Relaxed structures from a DFT study of a Si vacancy near the interface of pseudomorphic Si0.5Ge0.5 on Si(001)

They can include metastable forms and reference structures, such as a clean host or a free molecule. Learned potentials proposed many of the starting structures, and made any amorphous part.

A periodic cell (Ge60Si179, charge -4), relaxed in r2SCAN:
239
Lattice="12.174 0 0 0 12.174 0 0 0 33.1968" pbc="T T T"
Ge 7.908 0.599 0.699
Si 11.587 1.821 0.682
Si 3.041 3.026 0.739
Si 6.671 4.269 0.68
Ge 10.343 5.475 0.677
Ge 1.83 6.675 0.728
Si 5.464 7.97 0.698
Ge 9.116 9.167 0.709
Ge 0.627 10.316 0.708
Si 4.266 11.578 0.734
Ge 0.025 0.03 2.126
Si 3.65 1.216 2.125
Ge 7.246 2.458 2.121
Ge 10.993 3.633 2.114
Si 2.409 4.821 2.126
Ge 6.07 6.115 2.065
Ge 9.781 7.324 2.144
Si 1.224 8.506 2.141
Si 4.891 9.771 2.109
Si 8.479 10.967 2.139
Si 1.861 0.636 3.533
Si 5.439 1.809 3.533
Ge 9.119 3.061 3.54
Si 0.62 4.276 3.538
Ge 4.221 5.493 3.518
Ge 7.89 6.748 3.544
Si 11.63 7.897 3.536
Ge 3.052 9.17 3.527
Si 6.678 10.381 3.524
Ge 10.314 11.574 3.522
Si 6.077 0.018 4.917
Si 0.015 6.084 4.906
Si 3.639 7.327 4.921
Si 7.278 8.586 4.914
Ge 10.988 9.72 4.925
Si 2.463 11.027 4.923
Ge 9.72 1.231 5.009
Ge 1.219 2.451 4.967
Ge 4.857 3.639 4.964
Ge 8.488 4.895 4.987
Si 7.843 0.645 6.349
Ge 1.833 6.691 6.335
Ge 5.464 7.936 6.314
Ge 9.112 9.121 6.344
Si 4.263 11.628 6.298
Si 11.568 1.846 6.399
Si 3.031 3.092 6.394
Si 6.677 4.252 6.382
Ge 10.383 5.512 6.373
Ge 0.64 10.45 6.353
Si 7.258 2.445 7.74
Si 10.98 3.659 7.748
Ge 4.844 9.813 7.73
Ge 8.543 11.02 7.748
Si 0.002 0.069 7.81
Ge 3.654 1.247 7.769
Si 2.461 4.891 7.782
Ge 6.075 6.09 7.784
Si 9.706 7.317 7.786
Ge 1.192 8.557 7.764
Ge 9.119 3.056 9.107
Si 1.815 0.656 9.186
Si 5.479 1.906 9.172
Ge 0.617 4.279 9.179
Si 4.241 5.502 9.197
Si 7.911 6.741 9.16
Ge 11.509 7.955 9.21
Ge 3.021 9.195 9.211
Ge 6.693 10.411 9.181
Si 10.373 11.589 9.168
Ge 8.506 4.915 10.548
Ge 6.104 0.107 10.608
Ge 9.727 1.222 10.582
Si 1.256 2.454 10.59
Si 4.833 3.688 10.565
Si 0.027 6.126 10.577
Ge 3.668 7.333 10.641
Ge 7.31 8.552 10.611
Si 10.898 9.804 10.596
Si 2.386 11.037 10.575
Ge 11.601 1.846 11.994
Si 3.043 3.09 11.975
Ge 6.664 4.268 11.995
Ge 10.371 5.544 11.967
Si 1.807 6.688 11.99
Si 5.5 7.981 12.048
Si 9.108 9.257 12.021
Ge 0.561 10.424 11.987
Ge 4.211 11.639 11.981
Si 7.925 0.672 12.05
Si 3.64 1.296 13.363
Si 7.332 2.473 13.424
Ge 10.948 3.697 13.419
Si 2.425 4.892 13.375
Ge 6.059 6.139 13.444
Ge 9.685 7.393 13.39
Ge 1.205 8.531 13.373
Si 8.55 11.06 13.44
Si 12.111 0.035 13.452
Ge 4.934 9.845 13.457
Ge 1.825 0.647 14.75
Ge 5.463 1.85 14.797
Si 9.129 3.081 14.809
Si 0.632 4.303 14.77
Si 4.205 5.488 14.8
Si 7.906 6.733 14.829
Ge 11.521 8.011 14.846
Ge 3.065 9.115 14.815
Si 10.297 11.707 14.872
Ge 6.76 10.59 14.965
Ge 1.22 2.488 16.201
Si 4.876 3.707 16.164
Si 8.491 4.888 16.161
Ge 12.163 6.098 16.203
Si 3.655 7.274 16.205
Ge 7.317 8.578 16.231
Si 10.894 9.866 16.22
Ge 2.431 10.977 16.213
Ge 9.481 1.295 16.38
Si 6.171 0.292 16.482
Si 11.522 1.854 17.525
Si 6.772 4.003 17.517
Si 3.101 3.038 17.56
Si 10.291 5.494 17.562
Si 1.846 6.696 17.581
Si 5.485 7.829 17.577
Si 9.093 9.329 17.643
Si 0.564 10.38 17.58
Si 4.293 11.565 17.575
Si 7.458 1.616 18.346
Si 12.127 0.034 18.922
Si 3.646 1.185 18.94
Si 10.926 3.645 18.917
Si 2.452 4.846 18.919
Si 6.14 5.922 18.854
Si 9.715 7.378 18.894
Si 1.207 8.53 18.913
Si 4.891 9.699 18.917
Si 8.397 11.262 18.936
Si 5.628 1.698 20.093
Si 9.034 2.817 20.056
Si 7.92 6.626 20.235
Si 1.803 0.592 20.268
Si 0.604 4.236 20.255
Si 4.308 5.414 20.251
Si 11.562 7.887 20.268
Si 3.053 9.107 20.264
Si 6.724 10.298 20.282
Si 10.313 11.536 20.279
Si 4.952 3.53 21.518
Si 8.517 4.71 21.485
Si 9.75 1.198 21.617
Si 1.218 2.414 21.626
Si 0.003 6.052 21.616
Si 3.671 7.255 21.602
Si 7.305 8.448 21.613
Si 10.957 9.711 21.621
Si 2.432 10.933 21.625
Si 6.07 12.122 21.615
Si 3.099 2.994 22.922
Si 6.717 4.202 22.927
Si 10.32 5.388 22.909
Si 7.914 0.566 22.96
Si 11.568 1.801 22.986
Si 1.84 6.656 22.967
Si 5.483 7.867 22.98
Si 9.13 9.078 22.97
Si 0.609 10.313 22.982
Si 4.261 11.533 22.988
Si 3.655 1.188 24.336
Si 7.313 2.393 24.323
Si 10.962 3.623 24.337
Si 2.467 4.818 24.305
Si 6.099 6.024 24.312
Si 9.735 7.229 24.299
Si 1.228 8.482 24.334
Si 4.871 9.699 24.337
Si 8.523 10.915 24.328
Si 0.003 12.144 24.341
Si 1.83 0.587 25.7
Si 5.487 1.798 25.693
Si 9.134 3.009 25.695
Si 0.629 4.234 25.68
Si 4.275 5.436 25.688
Si 7.917 6.65 25.684
Si 11.563 7.862 25.676
Si 3.049 9.096 25.702
Si 6.7 10.313 25.696
Si 10.347 11.53 25.696
Si 10.959 9.696 27.047
Si 9.743 1.185 27.061
Si 1.222 2.414 27.059
Si 4.877 3.619 27.063
Si 8.527 4.834 27.061
Si 0.015 6.055 27.054
Si 3.661 7.266 27.053
Si 7.31 8.482 27.052
Si 2.442 10.931 27.056
Si 6.091 12.144 27.056
Si 7.913 0.586 28.423
Si 11.57 1.807 28.421
Si 3.048 3.026 28.425
Si 6.7 4.234 28.429
Si 10.357 5.452 28.418
Si 1.834 6.677 28.423
Si 5.483 7.881 28.417
Si 9.132 9.104 28.42
Si 0.612 10.326 28.412
Si 4.264 11.545 28.422
Si 3.653 1.199 29.789
Si 7.302 2.407 29.796
Si 10.962 3.631 29.791
Si 2.443 4.856 29.792
Si 6.085 6.061 29.791
Si 9.738 7.279 29.785
Si 1.225 8.512 29.785
Si 4.873 9.713 29.776
Si 8.523 10.937 29.786
Si 0.012 12.157 29.784
Si 11.566 7.908 31.139
Si 6.688 10.338 31.146
Si 10.356 11.562 31.142
Si 1.835 0.595 31.165
Si 5.468 1.817 31.163
Si 9.132 3.027 31.154
Si 0.619 4.244 31.154
Si 4.262 5.47 31.17
Si 7.905 6.685 31.154
Si 3.052 9.124 31.154
Si 9.769 1.212 32.516
Si 1.236 2.427 32.531
Si 4.847 3.637 32.539
Si 8.486 4.846 32.506
Si 0.007 6.084 32.487
Si 3.67 7.311 32.524
Si 7.28 8.515 32.512
Si 10.959 9.738 32.493
Si 2.475 10.952 32.527
Si 6.057 12.155 32.514

A periodic cell (Ge60Si179, charge -4), relaxed in r2SCAN:
239
Lattice="12.174 0 0 0 12.174 0 0 0 33.1968" pbc="T T T"
Ge 7.91 0.594 0.699
Si 11.588 1.818 0.681
Si 3.042 3.021 0.738
Si 6.67 4.265 0.678
Ge 10.341 5.471 0.675
Ge 1.831 6.67 0.727
Si 5.465 7.966 0.699
Ge 9.117 9.162 0.711
Ge 0.628 10.311 0.708
Si 4.268 11.574 0.734
Ge 0.026 0.019 2.124
Si 3.652 1.205 2.124
Ge 7.249 2.449 2.119
Ge 10.996 3.625 2.111
Si 2.414 4.811 2.124
Ge 6.077 6.106 2.066
Ge 9.788 7.315 2.144
Si 1.229 8.496 2.141
Si 4.895 9.762 2.11
Si 8.482 10.958 2.14
Si 1.867 0.603 3.53
Si 5.448 1.779 3.53
Ge 9.129 3.03 3.536
Si 0.629 4.247 3.535
Ge 4.232 5.464 3.515
Ge 7.905 6.717 3.545
Si 11.641 7.868 3.537
Ge 3.062 9.14 3.528
Si 6.688 10.35 3.526
Ge 10.323 11.544 3.525
Si 0.031 6.05 4.907
Si 3.655 7.292 4.921
Si 7.295 8.549 4.916
Ge 10.998 9.686 4.929
Si 2.471 10.99 4.925
Si 6.087 12.159 4.915
Ge 9.729 1.198 5.009
Ge 1.226 2.414 4.96
Ge 4.869 3.604 4.96
Ge 8.507 4.857 4.987
Si 7.858 0.592 6.348
Ge 1.855 6.639 6.335
Ge 5.486 7.88 6.312
Si 4.277 11.577 6.295
Si 11.582 1.795 6.399
Si 3.044 3.034 6.383
Si 6.696 4.196 6.375
Ge 10.409 5.453 6.378
Ge 9.13 9.064 6.352
Ge 0.655 10.395 6.361
Si 7.275 2.389 7.738
Ge 4.868 9.756 7.72
Ge 8.562 10.965 7.75
Si 0.017 0.017 7.81
Ge 3.669 1.193 7.764
Si 11.008 3.598 7.761
Si 2.478 4.824 7.772
Ge 6.096 6.023 7.781
Si 9.729 7.249 7.792
Ge 1.211 8.495 7.77
Ge 9.14 2.983 9.107
Si 1.834 0.596 9.184
Si 5.5 1.832 9.17
Ge 0.657 4.203 9.195
Si 4.263 5.403 9.181
Si 7.935 6.652 9.162
Ge 11.537 7.861 9.221
Ge 3.055 9.124 9.201
Ge 6.714 10.338 9.18
Si 10.396 11.517 9.17
Ge 6.128 0.034 10.607
Ge 9.752 1.15 10.583
Si 1.305 2.381 10.62
Si 4.86 3.598 10.575
Ge 8.526 4.824 10.565
Si 0.044 6.027 10.609
Ge 3.675 7.228 10.6
Ge 7.329 8.463 10.595
Si 10.929 9.718 10.585
Si 2.423 10.973 10.554
Si 7.955 0.577 12.049
Ge 11.626 1.78 11.994
Si 3.107 2.988 12.026
Ge 6.689 4.152 12.017
Ge 10.383 5.424 12.005
Si 1.845 6.597 11.994
Si 5.503 7.843 11.994
Si 9.138 9.148 11.997
Ge 0.611 10.333 11.952
Ge 4.231 11.574 11.979
Si 2.463 4.807 13.394
Ge 6.074 6.032 13.434
Ge 9.701 7.291 13.396
Ge 1.229 8.448 13.358
Ge 4.9 9.693 13.354
Si 8.581 10.942 13.403
Si 0.006 12.124 13.393
Si 3.74 1.2 13.451
Si 7.37 2.353 13.463
Ge 10.947 3.573 13.489
Ge 1.846 0.597 14.752
Si 0.653 4.247 14.777
Si 4.249 5.389 14.832
Si 7.922 6.587 14.821
Ge 11.548 7.933 14.824
Ge 3.074 9.049 14.808
Ge 6.73 10.34 14.799
Si 10.386 11.577 14.778
Ge 5.608 1.675 14.948
Si 9.129 2.901 14.916
Ge 1.239 2.451 16.205
Si 4.928 3.597 16.218
Si 8.528 4.778 16.198
Ge 0.009 6.049 16.199
Si 3.674 7.213 16.207
Ge 7.346 8.445 16.185
Si 10.914 9.781 16.179
Ge 2.434 10.931 16.21
Ge 9.594 1.004 16.397
Si 6.314 12.006 16.464
Si 11.536 1.849 17.539
Si 3.101 3.032 17.579
Si 6.765 4.082 17.606
Si 10.293 5.527 17.569
Si 1.844 6.696 17.582
Si 5.482 7.846 17.568
Si 9.041 9.423 17.559
Si 0.546 10.379 17.564
Si 4.297 11.523 17.562
Si 8.167 11.753 18.338
Si 9.681 7.464 18.844
Si 12.143 0.054 18.926
Si 3.688 1.194 18.928
Si 7.402 2.128 18.929
Si 10.918 3.68 18.915
Si 2.446 4.861 18.927
Si 6.119 5.995 18.904
Si 1.187 8.544 18.903
Si 4.856 9.702 18.927
Si 6.742 10.537 20.071
Si 10.14 11.704 20.058
Si 7.907 6.764 20.236
Si 11.511 7.968 20.24
Si 1.822 0.63 20.259
Si 5.498 1.855 20.29
Si 9.088 3.075 20.278
Si 0.585 4.286 20.26
Si 4.268 5.489 20.279
Si 3.012 9.144 20.267
Si 7.297 8.666 21.497
Si 10.851 9.868 21.488
Si 6.05 0.007 21.618
Si 9.736 1.255 21.614
Si 1.204 2.459 21.622
Si 4.858 3.671 21.639
Si 8.512 4.932 21.604
Si 12.146 6.134 21.602
Si 3.639 7.328 21.618
Si 2.412 10.981 21.623
Si 5.492 7.995 22.914
Si 9.105 9.188 22.921
Si 0.528 10.399 22.91
Si 7.894 0.638 22.959
Si 11.55 1.854 22.984
Si 3.025 3.076 22.986
Si 6.692 4.308 22.974
Si 10.334 5.517 22.976
Si 1.803 6.729 22.969
Si 4.236 11.59 22.989
Si 12.155 0.026 24.334
Si 3.632 1.246 24.343
Si 7.294 2.466 24.327
Si 10.944 3.687 24.338
Si 2.41 4.905 24.339
Si 6.081 6.154 24.301
Si 9.719 7.36 24.307
Si 1.169 8.573 24.297
Si 4.851 9.765 24.333
Si 8.503 10.989 24.323
Si 1.808 0.633 25.701
Si 5.468 1.858 25.692
Si 9.118 3.069 25.697
Si 0.592 4.294 25.706
Si 4.254 5.524 25.674
Si 7.904 6.735 25.682
Si 11.542 7.95 25.686
Si 3.009 9.16 25.673
Si 6.682 10.373 25.692
Si 10.328 11.59 25.696
Si 4.861 3.689 27.046
Si 3.624 7.335 27.044
Si 6.075 0.026 27.055
Si 9.727 1.241 27.062
Si 1.202 2.462 27.061
Si 8.508 4.9 27.051
Si 12.154 6.123 27.059
Si 7.291 8.548 27.059
Si 10.942 9.767 27.063
Si 2.423 10.98 27.055
Si 7.9 0.627 28.422
Si 11.556 1.846 28.426
Si 3.038 3.071 28.415
Si 6.686 4.281 28.419
Si 10.333 5.499 28.422
Si 1.812 6.721 28.423
Si 5.458 7.929 28.41
Si 9.117 9.15 28.428
Si 0.602 10.372 28.422
Si 4.251 11.584 28.418
Si 0.003 0.022 29.791
Si 3.644 1.238 29.782
Si 7.29 2.448 29.79
Si 10.948 3.67 29.789
Si 2.428 4.892 29.786
Si 6.067 6.101 29.783
Si 9.721 7.319 29.79
Si 1.211 8.549 29.79
Si 4.86 9.752 29.777
Si 8.511 10.978 29.792
Si 11.556 7.927 31.142
Si 6.68 10.359 31.147
Si 10.351 11.582 31.145
Si 1.833 0.618 31.164
Si 5.462 1.837 31.159
Si 9.123 3.048 31.151
Si 0.611 4.264 31.151
Si 4.253 5.489 31.165
Si 7.89 6.707 31.152
Si 3.045 9.144 31.155
Si 9.764 1.229 32.517
Si 1.232 2.443 32.53
Si 4.842 3.652 32.536
Si 8.479 4.863 32.503
Si 0.002 6.097 32.487
Si 3.666 7.324 32.524
Si 7.274 8.531 32.513
Si 10.954 9.753 32.496
Si 2.471 10.968 32.528
Si 6.053 12.172 32.513

A periodic cell (Ge60Si179, charge -3, net moment 1 μB), relaxed in r2SCAN:
239
Lattice="12.174 0 0 0 12.174 0 0 0 33.1968" pbc="T T T"
Ge 7.901 0.598 0.698
Si 11.581 1.821 0.683
Si 3.035 3.024 0.737
Si 6.665 4.267 0.679
Ge 10.336 5.474 0.676
Ge 1.824 6.673 0.724
Si 5.456 7.968 0.695
Ge 9.108 9.166 0.709
Ge 0.619 10.315 0.709
Si 4.259 11.575 0.733
Ge 0.021 0.029 2.123
Si 3.647 1.212 2.122
Ge 7.245 2.456 2.119
Ge 10.991 3.632 2.111
Si 2.409 4.82 2.122
Ge 6.069 6.113 2.061
Ge 9.779 7.322 2.14
Si 1.222 8.502 2.134
Si 4.887 9.768 2.105
Si 8.477 10.967 2.137
Si 1.86 0.624 3.53
Si 5.439 1.798 3.529
Ge 9.122 3.049 3.535
Si 0.621 4.266 3.533
Ge 4.225 5.482 3.511
Ge 7.892 6.737 3.538
Si 11.631 7.888 3.529
Ge 3.051 9.158 3.52
Si 6.678 10.371 3.52
Ge 10.315 11.565 3.521
Si 6.079 0.007 4.913
Si 0.021 6.075 4.9
Si 3.647 7.315 4.912
Si 7.285 8.575 4.907
Ge 10.994 9.711 4.92
Si 2.465 11.013 4.919
Ge 9.725 1.221 5.007
Ge 1.223 2.44 4.961
Ge 4.86 3.626 4.957
Ge 8.493 4.883 4.977
Si 7.849 0.627 6.343
Ge 1.844 6.674 6.324
Ge 5.473 7.919 6.301
Ge 9.121 9.106 6.336
Si 4.265 11.608 6.292
Si 11.578 1.828 6.395
Si 3.037 3.072 6.386
Si 6.684 4.229 6.369
Ge 10.391 5.491 6.36
Ge 0.646 10.429 6.353
Si 7.268 2.426 7.734
Si 10.99 3.643 7.742
Ge 4.857 9.792 7.719
Ge 8.551 11.001 7.742
Si 0.014 0.05 7.807
Ge 3.661 1.228 7.76
Si 2.469 4.875 7.77
Ge 6.085 6.067 7.762
Si 9.722 7.296 7.77
Ge 1.213 8.534 7.758
Ge 9.136 3.026 9.101
Si 7.924 6.707 9.132
Si 1.829 0.633 9.186
Si 5.489 1.878 9.162
Ge 0.63 4.258 9.173
Si 4.253 5.481 9.174
Ge 11.531 7.915 9.195
Ge 3.043 9.173 9.205
Ge 6.702 10.387 9.172
Si 10.385 11.563 9.162
Si 4.835 3.667 10.537
Ge 8.511 4.886 10.53
Ge 6.113 0.08 10.602
Ge 9.735 1.19 10.581
Si 1.271 2.436 10.586
Si 0.041 6.095 10.586
Ge 3.693 7.308 10.629
Ge 7.322 8.507 10.577
Si 10.926 9.764 10.569
Si 2.43 11.02 10.573
Si 7.936 0.632 12.046
Ge 11.617 1.809 11.989
Si 3.06 3.066 11.963
Ge 6.665 4.221 11.964
Ge 10.373 5.491 11.962
Si 1.835 6.669 11.988
Si 5.522 7.963 12.036
Si 9.132 9.194 11.965
Ge 0.597 10.384 11.953
Ge 4.233 11.637 12.009
Si 3.729 1.335 13.389
Si 7.232 2.411 13.409
Ge 10.927 3.639 13.431
Si 2.431 4.862 13.366
Ge 6.059 6.091 13.408
Ge 9.702 7.349 13.372
Ge 1.266 8.527 13.371
Si 8.54 10.96 13.374
Si 0.014 12.164 13.421
Ge 5.03 9.844 13.461
Ge 1.894 0.635 14.735
Si 10.35 11.565 14.744
Si 9.04 3.014 14.769
Si 0.623 4.264 14.755
Si 4.213 5.453 14.796
Si 7.909 6.664 14.794
Ge 11.565 7.966 14.804
Ge 3.142 9.141 14.812
Ge 5.552 1.584 14.946
Ge 6.808 10.704 15.033
Si 4.836 3.602 16.089
Si 8.479 4.831 16.148
Ge 7.341 8.548 16.131
Ge 9.439 1.102 16.168
Ge 1.141 2.431 16.185
Ge 0.005 6.066 16.182
Si 3.679 7.271 16.184
Si 11.005 9.818 16.185
Ge 2.701 11.062 16.237
Si 7.271 0.274 17.315
Si 11.398 1.768 17.514
Si 3.047 3.037 17.536
Si 6.629 4.217 17.499
Si 10.297 5.433 17.529
Si 5.499 7.91 17.544
Si 0.708 10.402 17.53
Si 1.856 6.699 17.558
Si 9.181 9.126 17.553
Si 4.692 11.733 17.599
Si 7.189 2.284 18.762
Si 8.41 10.948 18.834
Si 3.654 1.216 18.917
Si 10.891 3.605 18.887
Si 2.424 4.85 18.902
Si 6.074 6.057 18.881
Si 9.744 7.279 18.888
Si 1.222 8.536 18.889
Si 4.889 9.755 18.9
Si 12.132 12.172 18.887
Si 1.795 0.607 20.239
Si 9.026 2.959 20.171
Si 0.57 4.235 20.234
Si 7.9 6.67 20.244
Si 11.563 7.896 20.245
Si 3.046 9.139 20.246
Si 10.269 11.552 20.198
Si 5.449 1.846 20.285
Si 4.25 5.467 20.262
Si 6.696 10.284 20.295
Si 9.698 1.195 21.587
Si 1.193 2.425 21.61
Si 4.852 3.657 21.647
Si 8.485 4.811 21.569
Si 12.159 6.065 21.606
Si 3.638 7.301 21.61
Si 7.296 8.473 21.646
Si 10.912 9.732 21.579
Si 2.409 10.955 21.606
Si 6.066 12.155 21.606
Si 10.316 5.443 22.943
Si 7.889 0.588 22.972
Si 11.529 1.813 22.955
Si 3.016 3.037 22.982
Si 6.684 4.255 22.988
Si 1.81 6.68 22.969
Si 5.457 7.89 22.99
Si 9.121 9.105 22.983
Si 0.571 10.339 22.951
Si 4.239 11.558 22.971
Si 3.631 1.208 24.336
Si 7.289 2.418 24.337
Si 10.933 3.637 24.328
Si 2.414 4.861 24.343
Si 9.725 7.271 24.328
Si 1.189 8.513 24.321
Si 4.848 9.729 24.334
Si 8.503 10.938 24.337
Si 12.145 12.163 24.323
Si 6.071 6.073 24.356
Si 1.8 0.601 25.69
Si 5.46 1.816 25.699
Si 9.114 3.031 25.701
Si 0.584 4.253 25.698
Si 4.241 5.461 25.708
Si 7.901 6.685 25.707
Si 11.547 7.894 25.694
Si 3.018 9.121 25.689
Si 6.676 10.335 25.699
Si 10.328 11.554 25.699
Si 9.725 1.207 27.066
Si 1.2 2.429 27.059
Si 4.855 3.638 27.069
Si 8.507 4.856 27.068
Si 12.158 6.078 27.067
Si 3.631 7.296 27.058
Si 7.29 8.513 27.065
Si 10.938 9.726 27.059
Si 2.415 10.95 27.053
Si 6.07 12.163 27.06
Si 7.894 0.601 28.425
Si 11.554 1.82 28.427
Si 3.027 3.036 28.427
Si 6.681 4.248 28.432
Si 10.332 5.47 28.431
Si 1.812 6.692 28.429
Si 5.459 7.9 28.42
Si 9.113 9.127 28.43
Si 0.594 10.343 28.419
Si 4.241 11.558 28.419
Si 3.637 1.21 29.789
Si 7.288 2.422 29.798
Si 10.948 3.645 29.794
Si 2.428 4.867 29.791
Si 6.067 6.077 29.79
Si 9.718 7.298 29.792
Si 1.206 8.525 29.789
Si 4.855 9.729 29.777
Si 8.507 10.956 29.794
Si 12.172 12.171 29.789
Si 11.55 7.916 31.143
Si 6.672 10.347 31.147
Si 10.344 11.571 31.146
Si 1.824 0.601 31.166
Si 5.454 1.823 31.162
Si 9.12 3.034 31.154
Si 0.608 4.251 31.154
Si 4.249 5.475 31.168
Si 7.887 6.694 31.156
Si 3.037 9.131 31.153
Si 9.759 1.22 32.519
Si 1.228 2.433 32.532
Si 4.838 3.644 32.538
Si 8.477 4.853 32.505
Si 12.171 6.09 32.487
Si 3.659 7.317 32.522
Si 7.269 8.523 32.512
Si 10.948 9.746 32.498
Si 2.464 10.957 32.529
Si 6.048 12.162 32.515
